Relaxed structures: amorphous In90Al5Ge5 oxide

A learned potential made each cell by melting and quenching, and DFT then relaxed it at 0 K.

A cell of the glass, with its volume free (Al2Ge2In36O61), relaxed in r2SCAN+rVV10:
101
Lattice="10.9618 0 0 0 10.9618 0 0 0 10.9618" pbc="T T T"
O 8.074 7.314 0.004
O 4.646 1.428 0.288
O 7.288 1.341 0.543
O 2.116 6.452 0.821
O 9.027 9.978 0.948
Al 10.455 0.203 1.079
O 3.727 3.808 1.086
In 9.459 6.068 1.122
In 1.134 8.369 1.102
In 8.551 2.848 1.177
O 4.93 6.443 1.214
O 5.608 9.473 1.176
O 2.852 9.637 1.345
O 1.497 1.494 1.415
In 7.244 10.569 1.746
In 5.197 2.668 2.323
O 9.905 4.208 2.312
O 9.59 1.366 2.379
In 3.113 5.385 2.376
O 10.73 7.363 2.446
O 0.386 10.177 2.389
O 7.07 3.658 2.513
In 4.153 8.512 2.529
In 0.433 2.831 2.611
O 8.156 6.318 2.666
In 6.192 5.759 2.801
In 2.183 0.181 2.973
O 6.411 0.911 3.251
O 3.799 1.639 3.494
O 1.617 4.405 3.529
O 2.581 7.176 3.485
In 9.972 9.114 3.469
O 4.622 4.497 3.618
O 7.979 9.617 3.612
O 5.426 7.542 3.749
In 8.589 4.58 4.012
O 3.427 9.836 4.146
O 1.173 1.646 4.221
In 0.633 6.291 4.167
In 8.277 0.951 4.315
In 5.002 0.294 4.773
In 2.772 2.961 4.892
O 7.038 5.723 4.867
In 6.93 8.206 4.917
O 0.48 8.533 4.92
O 9.069 2.788 5.144
O 9.868 5.73 5.106
O 9.896 0.033 5.188
In 2.646 8.071 5.443
In 5.42 5.307 5.944
O 5.795 9.725 5.933
In 0.006 1.767 6.02
O 6.977 1.165 6.075
O 8.604 8.47 6.216
O 3.874 1.297 6.269
O 3.927 3.918 6.335
O 1.208 6.396 6.292
O 1.295 3.351 6.43
O 3.807 6.509 6.475
In 10.538 9.502 6.497
O 6.277 7.308 6.976
O 0.945 0.104 7.082
In 8.062 2.636 7.119
In 10.245 5.785 7.107
O 2.935 8.937 7.279
O 6.401 4.051 7.417
In 2.356 4.94 7.395
In 2.932 10.952 7.612
In 4.866 2.563 7.709
Ge 7.758 7.931 7.681
In 6.482 10.74 7.664
O 9.994 1.818 7.973
O 9.04 4.243 7.978
In 4.344 7.597 8.153
O 8.834 6.777 8.413
O 9.959 9.588 8.441
O 4.712 0.19 8.694
O 6.761 1.687 8.71
O 0.533 5.096 8.682
O 7.257 9.161 8.861
In 0.13 0.285 9.133
O 3.559 3.393 9.122
In 7.476 5.022 9.204
O 2.856 6.024 9.278
O 5.776 6.273 9.383
In 10.396 3.365 9.473
O 2.23 0.632 9.607
O 4.37 8.572 9.927
In 9.431 8.69 10.212
Ge 1.316 5.748 10.278
Al 6.147 1.968 10.364
In 4.466 4.96 10.407
O 6.22 3.73 10.45
O 10.895 6.946 10.627
In 3.959 10.456 10.636
O 10.267 1.528 10.72
O 8.953 4.392 10.714
In 2.608 2.406 10.803
O 0.274 9.864 10.802
O 1.061 4.02 10.877
In 6.077 7.806 10.876

A cell of the glass, with its volume free (Al2Ge2In36O61), relaxed in r2SCAN+rVV10:
101
Lattice="11.0245 0 0 0 11.0245 0 0 0 11.0245" pbc="T T T"
O 6.451 4.456 0.022
O 1.664 1.094 0.062
In 5.515 6.607 0.105
O 0.325 3.829 0.329
O 4.411 0.504 0.538
O 3.443 3.328 0.468
O 2.213 9.41 0.467
O 4.73 8.548 0.604
O 10.69 8.566 0.728
O 7.615 9.147 0.843
Ge 3.1 1.631 0.918
O 9.831 0.47 1.024
In 9.556 4.618 1.113
O 1.89 6.773 1.179
In 0.609 10.585 1.161
O 7.057 0.82 1.28
In 6.541 2.82 1.262
In 1.94 4.674 1.329
O 8.985 6.596 1.47
In 5.818 10.199 1.742
O 6.18 6.55 2.045
O 8.466 3.229 2.068
In 3.025 8.354 2.21
In 10.883 7.161 2.335
In 7.735 7.883 2.54
O 2.704 1.614 2.639
O 0.107 5.077 2.6
In 9.118 1.32 2.766
O 5.439 3.246 2.943
O 3.135 4.898 3.042
O 1.417 9.988 3.001
O 4.253 9.815 3.058
In 5.335 5.361 3.454
O 10.943 2.126 3.669
O 6.813 9.403 3.664
O 9.415 7.942 3.811
O 4.046 7.158 3.923
O 1.208 7.533 3.891
O 7.425 1.191 3.992
In 3.245 3.102 4.038
O 9.744 10.771 4.149
In 10.705 4.023 4.323
In 2.97 10.932 4.253
In 0.055 9.199 4.553
In 2.44 6.184 4.806
In 5.987 2.26 4.922
O 6.561 6.539 4.916
In 5.396 8.438 4.92
O 3.999 1.537 5.1
O 1.719 4.229 5.246
In 7.858 10.608 5.239
O 5.057 4.168 5.253
O 9.648 5.44 5.317
In 10.909 1.136 5.549
In 8.503 7.166 5.617
O 1.338 10.438 5.738
O 4.138 9.794 5.792
O 9.456 2.852 6.012
O 7.207 8.825 6.344
O 10.224 8.323 6.432
O 6.808 1.227 6.626
O 9.372 0.071 6.673
In 5.861 5.337 6.737
O 2.258 7.283 6.686
O 1.233 2.107 6.813
Al 9.377 4.44 6.826
Al 1.715 3.825 7.069
O 8.008 5.633 7.248
In 2.729 9.408 7.159
O 0.122 4.846 7.294
O 3.242 4.899 7.401
In 0.328 6.922 7.465
O 4.962 7.066 7.493
In 8.756 1.698 7.869
In 10.126 9.847 8.143
In 5.666 1.091 8.335
O 5.927 3.891 8.277
Ge 3.317 6.504 8.33
In 6.512 8.519 8.328
O 9.189 3.633 8.516
O 5.275 10.092 8.785
O 2.024 10.415 8.777
In 1.454 1.346 8.896
O 3.851 1.708 8.945
O 1.792 3.415 8.894
O 10.39 0.712 9.046
O 3.084 8.168 9.012
O 1.507 6.155 9.147
O 10.716 8.109 9.099
O 8.336 9.435 9.238
In 4.002 3.727 9.348
In 7.578 4.829 9.313
In 0.06 4.463 9.441
O 7.42 1.361 9.462
O 7.035 6.989 9.712
O 4.059 5.764 9.873
O 9.456 5.637 10.164
In 3.736 9.97 10.186
In 1.342 7.849 10.422
In 8.956 7.767 10.593
In 8.278 10.984 10.773

A cell of the glass, with its volume free (Al2Ge2In36O61), relaxed in r2SCAN+rVV10:
101
Lattice="10.96 0 0 0 10.96 0 0 0 10.96" pbc="T T T"
In 8.255 1.406 0.199
O 3.9 5.403 0.176
O 0.958 10.174 0.185
O 8.036 6.009 0.278
In 5.191 10.774 0.304
O 2.238 7.489 0.395
In 4.212 3.47 0.638
In 0.354 3.696 0.626
O 6.552 3.507 0.769
O 10.141 7.531 0.819
O 5.204 8.406 0.932
In 1.879 0.873 1.147
In 7.203 7.761 1.285
O 9.431 3.414 1.437
In 10.186 9.684 1.361
O 6.634 0.645 1.623
O 2.155 3.007 1.588
In 3.82 7 1.57
O 3.689 0.083 1.743
O 1.001 5.45 1.798
O 9.202 0.561 2.058
In 8.075 4.908 2.076
Ge 10.93 6.788 2.257
In 6.149 2.489 2.585
O 8.4 8.878 2.608
O 6.561 6.252 2.66
O 4.401 3.522 2.813
O 0.228 8.422 2.863
O 0.962 0.321 3.013
In 9.629 2.284 3.171
In 2.357 4.379 3.282
O 9.59 6.113 3.3
In 7.578 10.714 3.428
O 3.748 6.097 3.451
In 4.131 10.154 3.484
O 7.768 3.473 3.598
O 2.877 8.519 3.76
O 0.282 3.317 3.967
O 5.894 9.525 4.105
O 6.102 1.385 4.311
In 1.145 9.558 4.332
O 1.325 5.935 4.414
In 1.527 1.69 4.473
In 5.652 5.838 4.478
In 8.766 7.866 4.541
Al 2.708 6.978 4.733
O 8.876 1.224 4.785
O 3.319 0.506 4.906
O 2.716 3.269 5.234
In 10.532 4.985 5.281
O 8.068 9.769 5.36
In 4.537 2.181 5.511
O 7.047 6.986 5.514
O 10.478 9.033 5.478
In 7.47 2.654 5.661
O 0.864 0.278 5.827
O 5.646 4.078 5.757
O 4.103 6.572 5.984
O 9.659 6.717 6.175
O 1.985 8.002 6.16
In 6.172 10.055 6.185
In 9.715 10.884 6.158
O 9.05 3.734 6.307
O 6.178 1.192 6.812
O 4.212 9.492 6.769
Al 3.527 7.904 7.018
In 2.642 10.884 7.025
O 0.557 4.73 7.09
In 0.111 7.953 7.214
In 1.987 3.285 7.385
In 7.878 6.975 7.447
O 3.55 1.754 7.473
In 4.93 5.069 7.594
O 6.841 9.12 7.943
O 0.402 2.059 8.025
O 9.133 0.035 8.099
In 9.997 3.707 8.238
O 1.271 10.024 8.312
O 3.156 4.558 8.479
O 5.969 3.596 8.642
O 8.791 5.45 8.649
O 6.177 6.395 8.615
O 9.243 8.293 8.576
In 5.407 1.621 8.743
O 3.551 7.456 8.696
O 0.82 7.375 9.056
Ge 8.136 9.81 9.158
In 10.923 0.454 9.346
In 5.433 8.236 9.45
O 8.699 2.851 9.72
O 4.123 9.912 9.698
O 6.823 0.344 9.774
In 2.254 5.927 9.799
In 7.312 4.502 9.908
O 0.328 4.878 9.936
In 9.934 6.651 9.944
In 2.187 8.979 9.943
O 7.287 8.737 10.4
O 4.286 1.713 10.542
O 9.269 10.494 10.519
O 0.396 1.748 10.921

A cell of the glass, with its volume free (Al2Ge2In36O61), relaxed in r2SCAN+rVV10:
101
Lattice="10.9918 0 0 0 10.9918 0 0 0 10.9918" pbc="T T T"
O 4.46 7.208 0.044
In 2.311 4.693 0.165
In 9.297 7.829 0.223
In 1.469 8.393 0.389
In 2.694 1.331 0.525
O 3.715 3.2 0.711
O 9.241 4.519 0.681
In 4.507 9.312 0.671
In 6.278 6.666 0.759
O 8.63 9.84 0.883
O 1.11 2.642 1.013
O 6.145 4.627 1.126
O 1.242 10.703 1.129
O 9.574 1.424 1.222
O 10.843 8.008 1.611
O 4.018 0.185 1.687
O 1.185 5.338 1.78
O 8.18 6.745 1.813
O 6.607 0.651 1.871
O 2.887 8.488 2.046
O 5.817 8.317 2.151
In 8.452 0.006 2.69
In 0.084 2.032 2.716
In 8.821 4.874 2.68
In 5.397 4.102 3.049
O 3.607 5.321 2.974
In 2.373 10.277 3.03
Al 5.293 0.626 3.15
In 4.232 7.311 3.169
Ge 1.861 5.154 3.364
In 7.437 7.72 3.51
O 7.389 3.602 3.563
O 10.397 3.838 3.557
In 10.666 7.923 3.626
O 4.669 2.235 3.816
O 1.619 1.036 3.914
O 5.98 6.099 3.88
O 8.872 9.262 3.925
O 9.76 1.002 4.029
O 4.26 10.439 4.082
O 1.226 6.54 4.302
O 6.894 0.416 4.409
O 9.192 6.561 4.355
O 1.913 3.838 4.548
O 1.015 9.321 4.562
In 7.81 2.206 4.998
In 3.013 2.07 5.24
O 3.867 7.641 5.165
O 6.423 8.481 5.219
In 0.184 0.165 5.481
In 10.941 3.654 5.559
In 7.79 9.938 5.792
In 4.609 9.595 5.943
In 5.739 6.611 5.976
In 1.911 7.724 5.988
O 9.23 2.722 6.333
O 0.964 1.973 6.358
In 9.299 6.524 6.493
O 7.52 5.483 6.596
O 3.753 0.522 6.713
O 5.047 4.723 6.654
O 9.38 10.904 6.655
O 6.642 2.462 6.908
O 10.663 5.038 6.993
O 0.123 7.651 7.094
O 3.12 3.075 7.232
O 8.43 8.358 7.323
O 6.204 10.282 7.283
Al 6.651 4.175 7.361
O 2.545 6.052 7.429
O 3.178 8.773 7.384
O 0.83 10.44 7.394
Ge 3.617 4.672 7.672
In 5.365 1.135 7.925
O 5.404 7.335 7.933
In 9.137 1.562 8.086
In 10.181 9.343 8.059
In 1.475 2.318 8.379
In 2.572 10.436 8.416
In 0.617 5.949 8.606
In 6.806 8.643 8.697
O 6.555 4.528 9.07
In 3.66 7.367 9.102
O 8.988 3.232 9.254
O 8.579 10.912 9.328
O 2.958 1.218 9.43
O 10.931 1.329 9.44
O 3.866 4.776 9.408
O 9.863 6.51 9.528
O 1.015 4.018 9.553
O 5.963 1.686 9.815
In 8.372 5.132 9.839
O 10.796 9.06 10.045
O 2.949 9.27 10.128
O 1.878 6.658 10.174
O 7.504 7.255 10.179
O 5.851 9.79 10.156
In 5.356 3.561 10.488
In 10.38 3.02 10.803
In 7.143 0.251 10.862
In 10.358 10.888 10.972

A cell of the glass, with its volume free (Al2Ge2In36O61), relaxed in r2SCAN+rVV10:
101
Lattice="11.0037 0 0 0 11.0037 0 0 0 11.0037" pbc="T T T"
In 6.187 8.749 0.031
O 4.231 7.94 0.224
In 2.038 0.633 0.332
O 7.36 1.713 0.287
O 0.31 4.135 0.39
Ge 2.088 3.961 0.498
O 10.071 8.008 0.658
In 5.406 0.818 0.774
O 8.674 5.248 1.005
O 2.626 5.538 1.048
In 4.63 6.033 0.988
In 0.946 6.991 0.997
O 3.742 10.609 0.984
In 7.015 3.68 1.083
In 9.231 0.957 1.356
O 2.412 2.6 1.555
O 0.362 0.554 1.721
O 7.041 8.251 1.78
O 1.566 8.825 1.801
O 5.492 2.455 2.022
In 10.264 4.267 2.247
O 6.162 5.331 2.186
O 8.655 2.848 2.287
In 3.655 9.029 2.257
In 7.941 6.547 2.578
O 0.46 5.918 2.701
O 8.951 10.483 2.699
In 10.75 9.347 2.846
O 3.927 7.101 2.918
O 5.509 10.094 3.139
In 3.871 2.684 3.227
O 9.405 7.809 3.444
O 3.037 0.777 3.455
In 1.051 1.325 3.584
In 7.472 9.286 3.599
O 3.579 4.597 3.708
O 10.757 2.915 3.91
O 9.165 5.292 3.92
In 2.25 6.229 3.946
In 5.261 5.735 4.162
O 0.811 7.878 4.34
In 8.391 3.321 4.418
O 6.798 7.201 4.431
Al 10.428 6.643 4.461
O 0.345 10.624 4.566
In 4.414 10.867 4.71
O 6.665 4.38 4.957
O 8.201 1.439 5.125
O 3.323 9.192 5.214
O 4.878 1.894 5.333
O 2.178 2.703 5.251
O 0.762 5.545 5.296
O 8.44 9.678 5.389
O 3.973 6.449 5.766
In 9.783 0.24 5.936
In 0.275 3.608 5.905
In 1.366 9.076 5.89
In 7.733 5.913 5.956
O 9.576 6.999 6.191
Ge 3.469 2.331 6.351
O 9.197 4.045 6.397
O 5.563 10.377 6.446
In 6.76 1.086 6.472
In 4.791 8.295 6.497
O 10.997 1.74 6.87
In 2.763 5.554 7.246
O 6.644 7.492 7.234
In 8.361 8.788 7.21
O 3.095 0.898 7.349
O 0.058 9.946 7.276
O 3.888 3.699 7.362
O 1.744 7.514 7.371
O 8.244 10.937 7.652
O 0.922 4.612 7.765
O 7.075 4.781 7.8
In 10.902 6.617 7.861
Al 8.631 4.082 8.071
In 1.128 0.52 8.162
O 6.04 1.745 8.325
O 4.212 9.067 8.374
In 4.726 0.018 8.607
In 5.924 6.09 8.808
O 3.912 6.293 8.819
O 9.49 8.069 8.829
O 9.649 5.27 8.995
O 9.07 2.728 9.062
In 4.514 3.175 9.33
In 7.975 0.939 9.436
In 0.103 3.46 9.357
In 2.786 8.071 9.433
O 1.641 10.028 9.781
O 0.868 1.623 9.868
O 2.567 3.826 9.854
O 0.975 7.179 9.928
In 10.673 9.31 10.085
O 6.235 10.55 10.148
O 4.015 1.343 10.159
O 6.995 7.077 10.212
In 8.99 6.644 10.464
O 9.422 10.894 10.544
O 5.577 4.524 10.553

A cell of the glass, with its volume free (Al2Ge2In36O61), relaxed in r2SCAN+rVV10:
101
Lattice="10.9888 0 0 0 10.9888 0 0 0 10.9888" pbc="T T T"
In 10.706 7.925 0.057
O 2.606 4.371 0.167
O 8.604 4.554 0.226
O 0.024 3.148 0.455
O 0.25 5.952 0.611
O 8.682 7.516 0.561
O 5.343 8.709 0.7
In 0.862 10.73 0.891
O 5.291 1.119 0.994
In 9.087 2.598 1.199
O 2.255 1.534 1.288
Ge 1.803 5.449 1.273
O 2.774 6.919 1.269
In 4.921 6.723 1.511
O 2.818 9.93 1.519
O 8.169 10.485 1.631
In 6.169 10.306 1.785
In 8.336 5.863 1.856
O 10.422 0.88 2.009
O 0.317 8.774 2.002
In 5.483 3.129 2.067
In 0.832 2.52 2.441
O 7.522 3.491 2.395
O 4.706 4.945 2.605
O 6.722 6.83 2.593
In 3.487 0.565 2.827
O 1.601 4.536 2.763
In 2.277 8.279 2.912
O 10.038 3.337 3.193
O 9.6 6.237 3.419
O 4.19 7.56 3.53
In 9.19 10.833 3.458
O 4.588 2.173 3.689
O 5.396 10.52 3.7
In 10.32 8.117 3.92
O 1.881 1.586 4.002
O 7.754 1.151 4.079
In 0.04 5 4.2
In 5.669 6.045 4.244
O 2.762 9.943 4.235
O 1.159 7.003 4.345
O 8.454 9.013 4.331
In 8.292 3.131 4.416
O 10.808 10.113 4.589
In 3.125 2.992 5.025
In 4.568 9.027 5.014
O 7.086 4.77 5.183
In 1.413 0.003 5.442
In 6.171 0.793 5.448
O 4.255 4.87 5.518
O 1.5 4.283 5.609
O 6.163 7.655 5.724
O 9.838 3.994 5.807
In 2.49 6.078 5.949
In 8.004 8.768 6.346
O 4.545 2.079 6.392
O 7.374 2.474 6.369
O 3.541 7.783 6.388
O 9.244 6.903 6.455
O 1.89 1.752 6.616
O 4.797 10.483 6.612
In 5.696 3.728 6.658
In 8.368 5.069 6.869
O 7.462 10.761 7.032
In 0.284 3.037 7.059
O 1.022 6.98 7.29
O 1.883 10.208 7.415
In 5.284 7 7.608
O 9.993 9.128 7.627
O 10.204 1.274 7.66
Ge 10.388 7.426 7.709
In 3.394 0.887 7.812
O 6.436 5.165 7.959
In 2.462 8.268 8.128
In 8.245 1.681 8.191
O 3.57 5.885 8.178
O 7.015 8.075 8.248
In 5.986 10.056 8.397
O 8.842 3.925 8.581
In 0.118 10.631 8.626
O 0.888 3.826 8.844
O 4.415 8.551 8.949
O 6.391 2.24 9.004
O 3.64 2.563 9.307
O 10.038 6.715 9.261
O 4.519 0.169 9.532
In 7.06 4.244 9.847
In 4.042 4.728 9.754
O 1.482 0.499 9.93
In 10.385 4.693 10.008
O 1.614 8.665 10.019
O 7.234 10.03 10.128
Al 5.106 1.795 10.229
In 1.748 2.522 10.344
In 7.04 7.91 10.389
O 8.673 1.44 10.462
O 5.818 6.114 10.529
O 10.182 9.996 10.54
In 3.589 9.482 10.649
Al 8.612 10.743 10.936
O 5.388 3.506 10.953
